Relaxed structures from a DFT study of octafluorocyclobutane adsorbed on bare W(110)

They can include metastable forms and reference structures, such as a clean host or a free molecule. Learned potentials proposed many of the starting structures, and made any amorphous part.

A slab (C4F8W64), relaxed in r2SCAN+rVV10 with the first 32 atoms held:
76
Lattice="10.9511 0 0 -3.6504 10.3248 0 0 0 28" pbc="T T F"
W 0.913 1.291 5
W 3.65 1.291 5
W 6.388 1.291 5
W 9.126 1.291 5
W 0 3.872 5
W 2.738 3.872 5
W 5.476 3.872 5
W 8.213 3.872 5
W -0.913 6.453 5
W 1.825 6.453 5
W 4.563 6.453 5
W 7.301 6.453 5
W -1.825 9.034 5
W 0.913 9.034 5
W 3.65 9.034 5
W 6.388 9.034 5
W 0 0 7.235
W 2.738 0 7.235
W 5.476 0 7.235
W 8.213 0 7.235
W -0.913 2.581 7.235
W 1.825 2.581 7.235
W 4.563 2.581 7.235
W 7.301 2.581 7.235
W -1.825 5.162 7.235
W 0.913 5.162 7.235
W 3.65 5.162 7.235
W 6.388 5.162 7.235
W -2.738 7.744 7.235
W 0 7.744 7.235
W 2.738 7.744 7.235
W 5.476 7.744 7.235
W 0.913 1.291 9.478
W 3.651 1.291 9.479
W 6.388 1.29 9.478
W 9.126 1.29 9.477
W 0 3.872 9.478
W 2.737 3.872 9.478
W 5.475 3.871 9.479
W 8.213 3.871 9.479
W -0.912 6.453 9.479
W 1.825 6.453 9.477
W 4.563 6.453 9.478
W 7.301 6.453 9.48
W -1.824 9.035 9.479
W 0.914 9.034 9.478
W 3.651 9.034 9.478
W 6.388 9.034 9.479
W 5.478 -0.001 11.639
W 8.214 0 11.64
W -0.913 2.581 11.642
W 1.823 2.582 11.639
W 4.565 2.584 11.64
W 7.304 2.583 11.639
W -1.825 5.162 11.643
W 0.914 5.162 11.641
W 3.651 5.166 11.638
W 6.39 5.164 11.642
W 0 7.739 11.638
W 2.737 7.744 11.641
W 5.475 7.744 11.642
W 8.213 7.742 11.642
W -0.915 10.322 11.64
W 7.298 10.323 11.639
F 4.607 2.816 14.831
F -0.909 10.099 14.834
F 5.367 0.259 15.034
F 1.989 2.328 15.071
C 3.105 0.342 15.995
C 4.266 2.237 15.994
C 4.633 0.709 16.057
C 2.738 1.87 16.078
F 4.723 2.963 17.012
F -0.984 9.931 17.015
F 5.201 0.361 17.214
F 2.189 2.207 17.248

A slab (C4F8W64), relaxed in r2SCAN+rVV10 with the first 32 atoms held:
76
Lattice="10.9511 0 0 -3.6504 10.3248 0 0 0 28" pbc="T T F"
W 0.913 1.291 5
W 3.65 1.291 5
W 6.388 1.291 5
W 9.126 1.291 5
W 0 3.872 5
W 2.738 3.872 5
W 5.476 3.872 5
W 8.213 3.872 5
W -0.913 6.453 5
W 1.825 6.453 5
W 4.563 6.453 5
W 7.301 6.453 5
W -1.825 9.034 5
W 0.913 9.034 5
W 3.65 9.034 5
W 6.388 9.034 5
W 0 0 7.235
W 2.738 0 7.235
W 5.476 0 7.235
W 8.213 0 7.235
W -0.913 2.581 7.235
W 1.825 2.581 7.235
W 4.563 2.581 7.235
W 7.301 2.581 7.235
W -1.825 5.162 7.235
W 0.913 5.162 7.235
W 3.65 5.162 7.235
W 6.388 5.162 7.235
W -2.738 7.744 7.235
W 0 7.744 7.235
W 2.738 7.744 7.235
W 5.476 7.744 7.235
W 0.913 1.291 9.479
W 3.651 1.292 9.479
W 6.389 1.291 9.478
W 9.126 1.29 9.477
W 0 3.872 9.478
W 2.738 3.872 9.479
W 5.476 3.872 9.48
W 8.213 3.871 9.479
W -0.912 6.453 9.478
W 1.825 6.453 9.477
W 4.563 6.453 9.477
W 7.3 6.452 9.479
W -1.825 9.034 9.48
W 0.913 9.034 9.479
W 3.651 9.034 9.477
W 6.388 9.034 9.478
W 0 0.001 11.643
W 8.212 0 11.641
W -0.912 2.582 11.641
W 1.821 2.58 11.639
W 4.56 2.577 11.643
W 7.303 2.58 11.638
W -1.821 5.164 11.639
W 0.912 5.162 11.641
W 3.648 5.164 11.638
W 6.391 5.167 11.644
W -2.737 7.745 11.641
W 0.001 7.743 11.642
W 2.739 7.743 11.641
W 5.476 7.749 11.636
W -0.914 10.323 11.642
W 1.825 10.32 11.636
F 6.363 5.321 14.737
F 4.621 2.418 14.785
F 6.782 2.685 15.079
F 4.206 5.061 15.065
C 5.562 3.095 15.45
C 5.43 4.66 15.431
C 5.401 3.12 17.012
C 5.61 4.676 16.991
F 6.856 5.017 17.343
F 4.16 2.789 17.388
F 6.297 2.417 17.7
F 4.723 5.396 17.671

A slab (C4F8W64), relaxed in r2SCAN+rVV10 with the first 32 atoms held:
76
Lattice="10.9511 0 0 -3.6504 10.3248 0 0 0 28" pbc="T T F"
W 0.913 1.291 5
W 3.65 1.291 5
W 6.388 1.291 5
W 9.126 1.291 5
W 0 3.872 5
W 2.738 3.872 5
W 5.476 3.872 5
W 8.213 3.872 5
W -0.913 6.453 5
W 1.825 6.453 5
W 4.563 6.453 5
W 7.301 6.453 5
W -1.825 9.034 5
W 0.913 9.034 5
W 3.65 9.034 5
W 6.388 9.034 5
W 0 0 7.235
W 2.738 0 7.235
W 5.476 0 7.235
W 8.213 0 7.235
W -0.913 2.581 7.235
W 1.825 2.581 7.235
W 4.563 2.581 7.235
W 7.301 2.581 7.235
W -1.825 5.162 7.235
W 0.913 5.162 7.235
W 3.65 5.162 7.235
W 6.388 5.162 7.235
W -2.738 7.744 7.235
W 0 7.744 7.235
W 2.738 7.744 7.235
W 5.476 7.744 7.235
W 0.912 1.291 9.478
W 3.65 1.291 9.477
W 6.388 1.29 9.479
W 9.126 1.29 9.48
W 0 3.872 9.479
W 2.738 3.872 9.478
W 5.476 3.872 9.478
W 8.213 3.872 9.479
W -0.913 6.454 9.478
W 1.825 6.453 9.479
W 4.563 6.452 9.478
W 7.3 6.453 9.477
W -1.826 9.035 9.477
W 0.912 9.034 9.478
W 3.65 9.033 9.479
W 6.388 9.034 9.479
W 0 -0.001 11.643
W 2.738 0.001 11.641
W 5.476 0.004 11.638
W 8.214 0.001 11.642
W 1.825 2.578 11.639
W 4.562 2.581 11.642
W 7.3 2.581 11.643
W 10.037 2.58 11.642
W 0.91 5.159 11.64
W 3.652 5.161 11.64
W 6.387 5.163 11.642
W 9.122 5.161 11.638
W -0.003 7.745 11.638
W 2.739 7.746 11.64
W 5.478 7.745 11.639
W 8.212 7.743 11.641
F 0.648 5.054 14.82
F 2.756 7.931 14.841
F 0.099 7.666 15.001
F 3.292 5.324 15.101
C 1.017 5.608 15.986
C 0.776 7.162 16.037
C 2.33 7.401 15.999
C 2.568 5.848 16.093
F 0.485 4.927 16.998
F 2.812 8.103 17.022
F 0.22 7.561 17.184
F 3.068 5.473 17.274

A slab (C4F8W64), relaxed in r2SCAN+rVV10 with the first 32 atoms held:
76
Lattice="10.9511 0 0 -3.6504 10.3248 0 0 0 28" pbc="T T F"
W 0.913 1.291 5
W 3.65 1.291 5
W 6.388 1.291 5
W 9.126 1.291 5
W 0 3.872 5
W 2.738 3.872 5
W 5.476 3.872 5
W 8.213 3.872 5
W -0.913 6.453 5
W 1.825 6.453 5
W 4.563 6.453 5
W 7.301 6.453 5
W -1.825 9.034 5
W 0.913 9.034 5
W 3.65 9.034 5
W 6.388 9.034 5
W 0 0 7.235
W 2.738 0 7.235
W 5.476 0 7.235
W 8.213 0 7.235
W -0.913 2.581 7.235
W 1.825 2.581 7.235
W 4.563 2.581 7.235
W 7.301 2.581 7.235
W -1.825 5.162 7.235
W 0.913 5.162 7.235
W 3.65 5.162 7.235
W 6.388 5.162 7.235
W -2.738 7.744 7.235
W 0 7.744 7.235
W 2.738 7.744 7.235
W 5.476 7.744 7.235
W 0.913 1.291 9.478
W 3.651 1.29 9.477
W 6.389 1.29 9.478
W 9.126 1.291 9.48
W 0 3.872 9.478
W 2.737 3.871 9.478
W 5.476 3.871 9.478
W 8.213 3.872 9.478
W -0.913 6.453 9.477
W 1.825 6.452 9.478
W 4.563 6.452 9.479
W 7.3 6.453 9.478
W -1.825 9.034 9.478
W 0.913 9.034 9.478
W 3.65 9.034 9.48
W 6.388 9.035 9.48
W 5.476 0.001 11.642
W 8.213 -0.001 11.644
W 1.825 2.58 11.639
W 4.566 2.581 11.637
W 7.301 2.58 11.642
W 10.037 2.58 11.641
W 0.912 5.164 11.64
W 3.652 5.163 11.641
W 6.388 5.163 11.642
W 9.123 5.163 11.637
W -2.738 7.742 11.642
W 0 7.745 11.638
W 2.738 7.745 11.641
W 5.476 7.744 11.643
W -0.912 10.322 11.638
W 7.3 10.322 11.641
F 2.053 2.286 14.841
F 0.715 5.41 14.845
F -0.488 3.045 15.224
F 3.258 4.65 15.213
C 1.824 2.829 16.049
C 0.951 4.866 16.051
C 0.369 3.411 16.178
C 2.406 4.284 16.172
F 2.19 1.981 17.005
F 0.591 5.714 17.011
F -0.16 3.183 17.386
F 2.942 4.512 17.376

A slab (C4F8W64), relaxed in rev-vdW-DF2 with the first 32 atoms held:
76
Lattice="10.9873 0 0 -3.6624 10.3589 0 0 0 28.0924" pbc="T T F"
W 0.916 1.295 5.016
W 3.662 1.295 5.016
W 6.409 1.295 5.016
W 9.156 1.295 5.016
W 0 3.885 5.016
W 2.747 3.885 5.016
W 5.494 3.885 5.016
W 8.24 3.885 5.016
W -0.916 6.474 5.016
W 1.831 6.474 5.016
W 4.578 6.474 5.016
W 7.325 6.474 5.016
W -1.831 9.064 5.016
W 0.916 9.064 5.016
W 3.662 9.064 5.016
W 6.409 9.064 5.016
W 0 0 7.259
W 2.747 0 7.259
W 5.494 0 7.259
W 8.24 0 7.259
W -0.916 2.59 7.259
W 1.831 2.59 7.259
W 4.578 2.59 7.259
W 7.325 2.59 7.259
W -1.831 5.179 7.259
W 0.916 5.179 7.259
W 3.662 5.179 7.259
W 6.409 5.179 7.259
W -2.747 7.77 7.259
W 0 7.77 7.259
W 2.747 7.77 7.259
W 5.494 7.77 7.259
W 0.915 1.295 9.505
W 3.663 1.295 9.505
W 6.41 1.294 9.505
W 9.156 1.295 9.505
W 0 3.885 9.505
W 2.746 3.884 9.505
W 5.493 3.884 9.505
W 8.241 3.884 9.505
W -0.915 6.474 9.505
W 1.831 6.474 9.505
W 4.578 6.474 9.505
W 7.325 6.474 9.506
W -1.831 9.064 9.505
W 0.916 9.064 9.505
W 3.663 9.064 9.505
W 6.409 9.064 9.505
W 8.241 0 11.673
W 10.986 -0.001 11.672
W -0.915 2.589 11.674
W 1.83 2.59 11.672
W 4.579 2.591 11.671
W 7.327 2.59 11.672
W -1.831 5.179 11.674
W 0.916 5.179 11.674
W 3.663 5.181 11.672
W 6.41 5.18 11.674
W -2.747 7.768 11.674
W 0 7.767 11.672
W 2.747 7.769 11.673
W 5.493 7.769 11.674
W -0.917 10.357 11.671
W 1.832 10.358 11.671
F 4.793 2.661 15.069
F -0.952 10.112 15.06
F 5.375 0.044 15.263
F 2.134 2.365 15.321
C 3.113 0.286 16.235
C 4.415 2.103 16.24
C 4.673 0.543 16.298
C 2.857 1.844 16.33
F 4.931 2.799 17.265
F -1.044 9.928 17.256
F 5.223 0.147 17.461
F 2.332 2.217 17.513

A slab (C4F8W64), relaxed in vdW-DF2 with the first 32 atoms held:
76
Lattice="11.2424 0 0 -3.7475 10.5994 0 0 0 28.7448" pbc="T T F"
W 0.937 1.325 5.133
W 3.747 1.325 5.133
W 6.558 1.325 5.133
W 9.369 1.325 5.133
W 0 3.975 5.133
W 2.811 3.975 5.133
W 5.622 3.975 5.133
W 8.431 3.975 5.133
W -0.937 6.625 5.133
W 1.873 6.625 5.133
W 4.684 6.625 5.133
W 7.495 6.625 5.133
W -1.874 9.274 5.133
W 0.937 9.274 5.133
W 3.747 9.274 5.133
W 6.558 9.274 5.133
W 0 0 7.428
W 2.811 0 7.428
W 5.622 0 7.428
W 8.431 0 7.428
W -0.937 2.65 7.428
W 1.873 2.65 7.428
W 4.684 2.65 7.428
W 7.495 2.65 7.428
W -1.874 5.299 7.428
W 0.937 5.299 7.428
W 3.747 5.299 7.428
W 6.558 5.299 7.428
W -2.811 7.95 7.428
W 0 7.95 7.428
W 2.811 7.95 7.428
W 5.622 7.95 7.428
W 0.936 1.325 9.729
W 3.748 1.325 9.729
W 6.559 1.324 9.729
W 9.369 1.325 9.73
W 0 3.975 9.73
W 2.81 3.975 9.729
W 5.621 3.974 9.73
W 8.432 3.975 9.73
W -0.937 6.625 9.73
W 1.874 6.625 9.73
W 4.684 6.625 9.73
W 7.495 6.625 9.731
W -1.874 9.275 9.73
W 0.938 9.274 9.729
W 3.748 9.274 9.73
W 6.558 9.275 9.73
W 5.622 -0.001 11.947
W 11.24 -0.001 11.949
W -0.937 2.65 11.95
W 1.873 2.651 11.947
W 4.686 2.652 11.946
W 7.497 2.651 11.949
W 0.937 5.3 11.95
W 3.748 5.302 11.948
W 0 7.947 11.949
W 2.81 7.949 11.95
W -0.938 10.597 11.946
W 8.432 0 11.95
W -1.874 5.3 11.951
W 6.559 5.301 11.95
W -2.811 7.949 11.95
W 5.621 7.95 11.951
F 4.807 2.832 15.424
F -1.098 10.457 15.425
F 5.337 0.178 15.604
F 2.118 2.514 15.582
C 3.063 0.44 16.594
C 2.813 2.01 16.643
C 4.383 2.26 16.593
C 4.633 0.69 16.655
F 4.881 2.957 17.648
F -1.192 10.35 17.65
F 5.197 0.281 17.827
F 2.238 2.427 17.806
